Relaxed crystal structures

Li2Nb4O11 (C2/c), relaxed in HSE06:
{"group": "C2/c", "cell": {"a": 10.984, "b": 6.112, "c": 12.652, "beta": 106.99}, "sites": [["Li", "8f", 0.1109, 0.2566, 0.5598], ["Nb", "4c", 0.25, 0.25, 0], ["Nb", "4e", 0, 0.6195, 0.25], ["Nb", "8f", 0.1742, 0.0768, 0.2483], ["O", "4e", 0, 0.9873, 0.25], ["O", "8f", 0.0781, 0.3384, 0.9078], ["O", "8f", 0.113, 0.3635, 0.2464], ["O", "8f", 0.1578, 0.2541, 0.7208], ["O", "8f", 0.1699, 0.0731, 0.0938], ["O", "8f", 0.2455, 0.0098, 0.4055]]}

Li16O7(O2) (I4/mmm), relaxed in HSE06:
{"group": "I4/mmm", "cell": {"a": 6.598, "c": 9.496}, "sites": [["Li", "16n", 0, 0.2617, 0.1361], ["Li", "16n", 0, 0.2468, 0.3769], ["O", "4e", 0, 0, 0.076], ["O", "2b", 0, 0, 0.5], ["O", "4c", 0, 0.5, 0], ["O", "8f", 0.25, 0.25, 0.25]]}

Rb3NbO4 (P213), relaxed in HSE06:
{"group": "P2_13", "cell": {"a": 8.962}, "sites": [["Nb", "4a", -0.0125, -0.0125, -0.0125], ["Rb", "4a", 0.2795, 0.2795, 0.2795], ["Rb", "4a", 0.5187, 0.5187, 0.5187], ["Rb", "4a", 0.7541, 0.7541, 0.7541], ["O", "4a", 0.1051, 0.1051, 0.1051], ["O", "12b", 0.7886, 0.0373, 0.0119]]}

Rb3NbO4 (Pnma), relaxed in r2SCAN:
{"group": "Pnma", "cell": {"a": 8.332, "b": 8.971, "c": 9.277}, "sites": [["Rb", "4c", 0.1807, 0.25, -0.0071], ["Rb", "8d", 0.0385, 0.5216, 0.7338], ["Nb", "4c", 0.2203, 0.25, 0.4897], ["O", "4c", 0.0116, 0.25, 0.5598], ["O", "4c", 0.2154, 0.25, 0.2889], ["O", "8d", 0.1761, 0.5785, 0.0499]]}

Li12Nb4O15(O2) (Cm), relaxed in HSE06:
{"group": "Cm", "cell": {"a": 8.485, "b": 12.068, "c": 7.328, "beta": 125.18}, "sites": [["Li", "2a", 0, 0, 0], ["Li", "2a", 0.2656, 0, 0.4893], ["Li", "4b", 0.1191, 0.349, 0.7481], ["Li", "4b", 0.1265, 0.1266, 0.7615], ["Li", "4b", 0.2674, 0.2413, 0.5274], ["Li", "4b", 0.3219, 0.1246, 0.2094], ["Li", "4b", 0.4914, 0.2564, 0.9809], ["Nb", "2a", 0.476, 0, 0.9716], ["Nb", "2a", 0.7518, 0, 0.5299], ["Nb", "4b", 0.3902, 0.3606, 0.2536], ["O", "2a", 0.2725, 0, 0.0052], ["O", "2a", 0.7559, 0, 0.0291], ["O", "2a", 0.9712, 0, 0.4812], ["O", "4b", 0.0064, 0.4406, 0.4891], ["O", "4b", 0.1059, 0.1215, 0.2468], ["O", "4b", 0.1434, 0.3894, 0.2479], ["O", "4b", 0.2571, 0.2568, 0.0205], ["O", "4b", 0.3756, 0.3847, 0.7381], ["O", "4b", 0.39, 0.1189, 0.7729], ["O", "4b", 0.4994, 0.2688, 0.4997]]}

Li12Nb2Sb2O15(O2) (Cm), relaxed in HSE06:
{"group": "Cm", "cell": {"a": 8.53, "b": 12.178, "c": 7.321, "beta": 125.38}, "sites": [["Li", "2a", 0, 0, 0], ["Li", "2a", 0.2301, 0, 0.4647], ["Li", "4b", 0.0708, 0.3438, 0.7243], ["Li", "4b", 0.1011, 0.1397, 0.7503], ["Li", "4b", 0.224, 0.242, 0.4948], ["Li", "4b", 0.2994, 0.1363, 0.2131], ["Li", "4b", 0.4604, 0.2614, 0.9668], ["Nb", "2a", 0.4342, 0, 0.9551], ["Nb", "2a", 0.7263, 0, 0.5265], ["Sb", "4b", 0.3534, 0.3677, 0.2344], ["O", "2a", 0.2453, 0, 0.003], ["O", "2a", 0.7276, 0, 0.0153], ["O", "2a", 0.9442, 0, 0.4583], ["O", "4b", -0.0176, 0.4411, 0.4807], ["O", "4b", 0.0782, 0.1225, 0.234], ["O", "4b", 0.1201, 0.39, 0.2371], ["O", "4b", 0.2236, 0.2592, -0.002], ["O", "4b", 0.3556, 0.3863, 0.7263], ["O", "4b", 0.3571, 0.1177, 0.7609], ["O", "4b", 0.4651, 0.2659, 0.4788]]}

Na12Nb4O15(O2) (Cm), relaxed in HSE06:
{"group": "Cm", "cell": {"a": 9.12, "b": 13.334, "c": 8.085, "beta": 124.2}, "sites": [["Na", "2a", 0, 0, 0], ["Na", "2a", 0.2703, 0, 0.5126], ["Na", "4b", 0.1363, 0.3679, 0.7751], ["Na", "4b", 0.1277, 0.1194, 0.751], ["Na", "4b", 0.2442, 0.253, 0.5025], ["Na", "4b", 0.3408, 0.1348, 0.2267], ["Na", "4b", 0.4983, 0.248, 1.0118], ["Nb", "2a", 0.4899, 0, 1.001], ["Nb", "2a", 0.7501, 0, 0.5177], ["Nb", "4b", 0.8828, 0.1288, 0.2582], ["O", "2a", 0.2952, 0, 0.0214], ["O", "2a", 0.7574, 0, 0.056], ["O", "2a", 0.9525, 0, 0.4654], ["O", "4b", 0.5242, 0.0536, 0.493], ["O", "4b", 0.0864, 0.1174, 0.2557], ["O", "4b", 0.6473, 0.1012, 0.2551], ["O", "4b", 0.7655, 0.2231, 0.0504], ["O", "4b", 0.8612, 0.1027, 0.7077], ["O", "4b", 0.4102, 0.1053, 0.8162], ["O", "4b", 0.9761, 0.219, 0.4697]]}

Na12Nb4O15(O2) (P1), relaxed in r2SCAN:
{"group": "P1", "cell": {"a": 8.053, "b": 8.04, "c": 8.063, "alpha": 106.89, "beta": 111.11, "gamma": 110.43}, "sites": [["Nb", "1a", 0.262, 0.262, 0.262], ["Nb", "1a", 0.7433, -0.0058, -0.0111], ["Nb", "1a", 0.0105, 0.7364, -0.0094], ["Nb", "1a", 0.0144, 0.0079, 0.7353], ["Na", "1a", 0.4996, 0.5013, 0.7392], ["Na", "1a", 0.4921, 0.7716, 0.4979], ["Na", "1a", 0.7507, 0.5126, 0.501], ["Na", "1a", 0.7556, 0.752, 0.2526], ["Na", "1a", 0.7569, 0.2554, 0.7346], ["Na", "1a", 0.2579, 0.7539, 0.7468], ["Na", "1a", 0.5385, 0.2559, 0.9542], ["Na", "1a", 0.2633, 0.5079, 0.9904], ["Na", "1a", 0.5116, 0.0145, 0.2406], ["Na", "1a", 0.2504, -0.0017, 0.4938], ["Na", "1a", 0.0073, 0.5037, 0.2428], ["Na", "1a", 0.0035, 0.2525, 0.4963], ["O", "1a", 0.48, 0.539, 0.2853], ["O", "1a", 0.4706, 0.3548, 0.1774], ["O", "1a", 0.7962, 0.7977, 0.7936], ["O", "1a", 0.204, -0.0181, -0.0153], ["O", "1a", 0.0212, 0.2135, -0.0055], ["O", "1a", 0.0182, 0.0108, 0.2092], ["O", "1a", 0.4613, 0.2444, 0.4584], ["O", "1a", 0.2412, 0.4495, 0.4472], ["O", "1a", 0.2264, 0.2206, 0.7517], ["O", "1a", 0.2255, 0.7675, 0.2163], ["O", "1a", 0.7744, 0.2063, 0.1954], ["O", "1a", 0.5503, 0.7827, -0.0078], ["O", "1a", 0.7897, 0.5493, -0.005], ["O", "1a", 0.5529, 0.0014, 0.7734], ["O", "1a", 0.7944, 0.0102, 0.5462], ["O", "1a", 0.0056, 0.5476, 0.7834], ["O", "1a", 0.0073, 0.7952, 0.5478]]}

Na3Li2NbO4(O2) (C2/c), relaxed in r2SCAN:
{"group": "C2/c", "cell": {"a": 5.372, "b": 10.893, "c": 10.349, "beta": 103.04}, "sites": [["Nb", "4e", 0, 0.2891, 0.25], ["Na", "4e", 0, 0.667, 0.25], ["Na", "4e", 0, -0.022, 0.25], ["Na", "4b", 0, 0.5, 0], ["Li", "8f", 0.9907, 0.2256, 0.5111], ["O", "8f", 0.7651, 0.3134, 0.3713], ["O", "8f", 0.2098, 0.1853, 0.3753], ["O", "8f", 0.1146, 0.4738, 0.3071]]}

Na11LiNb4O15(O2) (Cm), relaxed in HSE06:
{"group": "Cm", "cell": {"a": 9, "b": 13.348, "c": 8.092, "beta": 123.88}, "sites": [["Na", "2a", 0, 0, 0], ["Li", "2a", 0.25, 0, 0.4386], ["Na", "4b", 0.1366, 0.3678, 0.7794], ["Na", "4b", 0.1261, 0.115, 0.7481], ["Na", "4b", 0.2549, 0.2461, 0.5192], ["Na", "4b", 0.3522, 0.1369, 0.2281], ["Na", "4b", 0.5045, 0.2489, 1.0218], ["Nb", "2a", 0.4891, 0, 0.9998], ["Nb", "2a", 0.7423, 0, 0.5188], ["Nb", "4b", 0.8855, 0.1271, 0.2676], ["O", "2a", 0.2924, 0, 0.0234], ["O", "2a", 0.7581, 0, 0.062], ["O", "2a", 0.9496, 0, 0.4699], ["O", "4b", 0.5124, 0.0536, 0.4961], ["O", "4b", 0.0959, 0.1111, 0.2709], ["O", "4b", 0.6462, 0.1014, 0.2613], ["O", "4b", 0.7722, 0.2202, 0.059], ["O", "4b", 0.8561, 0.1023, 0.7083], ["O", "4b", 0.4124, 0.1076, 0.8246], ["O", "4b", 0.9791, 0.2185, 0.4754]]}

K3NbO3(O2) (Pnma), relaxed in r2SCAN:
{"group": "Pnma", "cell": {"a": 8.421, "b": 8.886, "c": 8.675}, "sites": [["K", "4c", 0.1621, 0.25, 0.9793], ["K", "8d", 0.0378, 0.539, 0.7402], ["Nb", "4c", 0.2279, 0.25, 0.4978], ["O", "4c", 0.0712, 0.25, 0.682], ["O", "4c", 0.9851, 0.25, 0.5314], ["O", "4c", 0.2044, 0.25, 0.2836], ["O", "8d", 0.1598, 0.578, 0.0357]]}

Li11Nb3WO15(O2) (Cm), relaxed in HSE06:
{"group": "Cm", "cell": {"a": 8.582, "b": 12, "c": 7.342, "beta": 125.6}, "sites": [["Li", "2a", 0, 0, 0], ["Li", "4b", 0.015, 0.246, 0.9978], ["Li", "4b", 0.1379, 0.1296, 0.7702], ["Li", "4b", 0.1452, 0.3514, 0.7538], ["Li", "4b", 0.291, 0.2331, 0.5371], ["Li", "4b", 0.3301, 0.1223, 0.2183], ["Nb", "2a", 0.7646, 0, 0.5288], ["Nb", "4b", 0.4115, 0.3605, 0.2601], ["W", "2a", 0.4954, 0, 0.9727], ["O", "2a", 0.2996, 0, 0.0056], ["O", "2a", 0.7631, 0, 0.0222], ["O", "2a", 0.9776, 0, 0.4761], ["O", "4b", 0.0201, 0.2302, 0.5084], ["O", "4b", 0.0258, 0.4407, 0.4905], ["O", "4b", 0.111, 0.1273, 0.2337], ["O", "4b", 0.1537, 0.392, 0.2387], ["O", "4b", 0.2705, 0.2552, 0.027], ["O", "4b", 0.3903, 0.384, 0.7391], ["O", "4b", 0.4178, 0.1188, 0.7902]]}

Na12Nb4O15(O2) (P1), relaxed in HSE06:
{"group": "P1", "cell": {"a": 9.188, "b": 9.129, "c": 5.885, "alpha": 65.92, "beta": 114.41, "gamma": 90.07}, "sites": [["Nb", "1a", 0.255, 0.745, 0.5], ["Nb", "1a", 0.7458, 0.2617, 0.5447], ["Nb", "1a", 0.1363, 0.1367, 0.0108], ["Nb", "1a", 0.8704, 0.8712, 0.0124], ["Na", "1a", 0.3783, 0.3853, 0.0272], ["Na", "1a", 0.6271, 0.6218, 0.0772], ["Na", "1a", 0.1322, 0.6343, 0.0108], ["Na", "1a", 0.6352, 0.1247, 0.0502], ["Na", "1a", 0.3769, 0.9084, 0.9157], ["Na", "1a", 0.8847, 0.3797, 0.0544], ["Na", "1a", 0.0021, 0.0058, 0.5118], ["Na", "1a", 0.5216, 0.488, 0.5948], ["Na", "1a", 0.5031, 0.0111, 0.4949], ["Na", "1a", 0.0053, 0.5039, 0.5309], ["Na", "1a", 0.2593, 0.2715, 0.5109], ["Na", "1a", 0.7483, 0.7467, 0.53], ["O", "1a", 0.5121, 0.7357, 0.6245], ["O", "1a", 0.421, 0.7683, 0.3388], ["O", "1a", 0.1036, 0.8976, 0.0335], ["O", "1a", 0.8878, 0.1213, 0.9859], ["O", "1a", 0.0183, 0.7762, 0.4351], ["O", "1a", 0.9959, 0.2334, 0.6005], ["O", "1a", 0.2386, 0.996, 0.4276], ["O", "1a", 0.7732, 0.0072, 0.6037], ["O", "1a", 0.3312, 0.136, -0.0173], ["O", "1a", 0.6809, 0.879, 0.057], ["O", "1a", 0.1281, 0.3314, 0.0443], ["O", "1a", 0.8826, 0.6692, 0.009], ["O", "1a", 0.5443, 0.2483, 0.5563], ["O", "1a", 0.2514, 0.5394, 0.5016], ["O", "1a", 0.76, 0.4629, 0.5614], ["O", "1a", 0.3282, 0.668, 0.8822], ["O", "1a", 0.6651, 0.3407, 0.1567]]}

Na12Nb4O15(O2) (Cm), relaxed in HSE06:
{"group": "Cm", "cell": {"a": 11.49, "b": 12.978, "c": 5.907, "beta": 112.02}, "sites": [["Na", "2a", 0, 0, 0], ["Na", "2a", 0.4881, 0, 0.9913], ["Na", "4b", 0.2333, 0.2493, 0.4958], ["Na", "4b", 0.2426, 0.378, 0.986], ["Na", "4b", 0.2493, 0.1366, 0.0118], ["Na", "4b", 0.4923, 0.1231, 0.5091], ["Na", "4b", 0.4924, 0.2495, 0.0118], ["Nb", "2a", 0.2281, 0, 0.5454], ["Nb", "2a", 0.7289, 0, 0.4698], ["Nb", "4b", 0.4798, 0.3635, 0.5006], ["O", "2a", 0.1024, 0, 0.6985], ["O", "2a", 0.256, 0, 0.2325], ["O", "2a", 0.385, 0, 0.2515], ["O", "2a", 0.6526, 0, 0.7004], ["O", "2a", 0.8727, 0, 0.3162], ["O", "4b", 0.087, 0.2279, 0.7308], ["O", "4b", 0.0904, 0.1141, 0.3229], ["O", "4b", 0.1385, 0.3927, 0.2675], ["O", "4b", 0.3355, 0.1062, 0.7087], ["O", "4b", 0.3701, 0.3878, 0.6888], ["O", "4b", 0.379, 0.2692, 0.2752]]}

Na12Nb4O15(O2) (P1), relaxed in HSE06:
{"group": "P1", "cell": {"a": 9.315, "b": 9.226, "c": 5.825, "alpha": 65.5, "beta": 114.76, "gamma": 89.75}, "sites": [["Nb", "1a", 0.257, 0.743, 0.475], ["Nb", "1a", 0.737, 0.2681, 0.4942], ["Nb", "1a", 0.1194, 0.1326, -0.012], ["Nb", "1a", 0.8679, 0.8656, -0.004], ["Na", "1a", 0.3748, 0.3866, -0.0143], ["Na", "1a", 0.6203, 0.6294, -0.0014], ["Na", "1a", 0.1158, 0.643, 0.9502], ["Na", "1a", 0.6353, 0.1194, 0.0355], ["Na", "1a", 0.3811, 0.8703, 0.9895], ["Na", "1a", 0.8813, 0.3726, 0.0261], ["Na", "1a", 0.0074, 0.0026, 0.5033], ["Na", "1a", 0.5176, 0.4898, 0.5563], ["Na", "1a", 0.5028, 0.9958, 0.5295], ["Na", "1a", -0.0005, 0.4998, 0.4898], ["Na", "1a", 0.2764, 0.2941, 0.4376], ["Na", "1a", 0.7421, 0.7452, 0.4959], ["O", "1a", 0.3832, 0.1234, 0.0624], ["O", "1a", 0.2582, 0.1282, 0.8077], ["O", "1a", 0.1057, 0.883, 0.0198], ["O", "1a", 0.8979, 0.1174, 0.9751], ["O", "1a", 0.0067, 0.7717, 0.4154], ["O", "1a", 0.9665, 0.2346, 0.5536], ["O", "1a", 0.2241, 0.9908, 0.398], ["O", "1a", 0.7689, 0.0098, 0.5821], ["O", "1a", 0.3348, 0.6642, 0.8666], ["O", "1a", 0.6745, 0.8758, 0.0239], ["O", "1a", 0.1224, 0.3327, -0.009], ["O", "1a", 0.8731, 0.6701, 0.9743], ["O", "1a", 0.544, 0.248, 0.5327], ["O", "1a", 0.2455, 0.5427, 0.4589], ["O", "1a", 0.75, 0.465, 0.5199], ["O", "1a", 0.4586, 0.7527, 0.4748], ["O", "1a", 0.6507, 0.3519, 0.0999]]}
